Relaxed crystal structures

YbGaAl (P63/mmc), relaxed in r2SCAN:
{"group": "P6_3/mmc", "cell": {"a": 4.439, "c": 7.16}, "sites": [["Yb", "2a", 0, 0, 0], ["Ga", "2c", "1/3", "2/3", 0.25], ["Al", "2d", "1/3", "2/3", 0.75]]}

YbZnSi (P63/mmc), relaxed in r2SCAN:
{"group": "P6_3/mmc", "cell": {"a": 4.192, "c": 7.663}, "sites": [["Yb", "2a", 0, 0, 0], ["Si", "2c", "1/3", "2/3", 0.25], ["Zn", "2d", "1/3", "2/3", 0.75]]}

CaZnSi (P63/mmc), relaxed in r2SCAN:
{"group": "P6_3/mmc", "cell": {"a": 4.195, "c": 8.285}, "sites": [["Ca", "2a", 0, 0, 0], ["Si", "2c", "1/3", "2/3", 0.25], ["Zn", "2d", "1/3", "2/3", 0.75]]}

YbCuSi (P63/mmc), relaxed in r2SCAN:
{"group": "P6_3/mmc", "cell": {"a": 4.046, "c": 7.911}, "sites": [["Yb", "2a", 0, 0, 0], ["Si", "2c", "1/3", "2/3", 0.25], ["Cu", "2d", "1/3", "2/3", 0.75]]}

YbBeSi (P63/mmc), relaxed in PBE:
{"group": "P6_3/mmc", "cell": {"a": 3.894, "c": 8.037}, "sites": [["Yb", "2a", 0, 0, 0], ["Si", "2c", "1/3", "2/3", 0.25], ["Be", "2d", "1/3", "2/3", 0.75]]}

YbBeSi (P63/mmc), relaxed in r2SCAN:
{"group": "P6_3/mmc", "cell": {"a": 3.894, "c": 8.024}, "sites": [["Yb", "2a", 0, 0, 0], ["Si", "2c", "1/3", "2/3", 0.25], ["Be", "2d", "1/3", "2/3", 0.75]]}

YbAuSi (P63/mmc), relaxed in r2SCAN:
{"group": "P6_3/mmc", "cell": {"a": 4.241, "c": 8.043}, "sites": [["Yb", "2a", 0, 0, 0], ["Si", "2c", "1/3", "2/3", 0.25], ["Au", "2d", "1/3", "2/3", 0.75]]}

YbCuGe (P63/mmc), relaxed in r2SCAN:
{"group": "P6_3/mmc", "cell": {"a": 4.167, "c": 7.629}, "sites": [["Yb", "2a", 0, 0, 0], ["Ge", "2c", "1/3", "2/3", 0.25], ["Cu", "2d", "1/3", "2/3", 0.75]]}

YbAuGe (P63/mmc), relaxed in PBE:
{"group": "P6_3/mmc", "cell": {"a": 4.492, "c": 7.395}, "sites": [["Yb", "2a", 0, 0, 0], ["Ge", "2c", "1/3", "2/3", 0.25], ["Au", "2d", "1/3", "2/3", 0.75]]}

YbPdAs (P63/mmc), relaxed in PBE:
{"group": "P6_3/mmc", "cell": {"a": 4.288, "c": 7.841}, "sites": [["Yb", "2a", 0, 0, 0], ["As", "2c", "1/3", "2/3", 0.25], ["Pd", "2d", "1/3", "2/3", 0.75]]}

YbPdAs (P63/mmc), relaxed in r2SCAN:
{"group": "P6_3/mmc", "cell": {"a": 4.25, "c": 7.799}, "sites": [["Yb", "2a", 0, 0, 0], ["As", "2c", "1/3", "2/3", 0.25], ["Pd", "2d", "1/3", "2/3", 0.75]]}

YbAuGe (P63/mmc), relaxed in r2SCAN:
{"group": "P6_3/mmc", "cell": {"a": 4.419, "c": 7.486}, "sites": [["Yb", "2a", 0, 0, 0], ["Ge", "2c", "1/3", "2/3", 0.25], ["Au", "2d", "1/3", "2/3", 0.75]]}

YbZnSi (P63/mmc), relaxed in HSE06:
{"group": "P6_3/mmc", "cell": {"a": 4.248, "c": 8.072}, "sites": [["Yb", "2a", 0, 0, 0], ["Si", "2c", "1/3", "2/3", 0.25], ["Zn", "2d", "1/3", "2/3", 0.75]]}
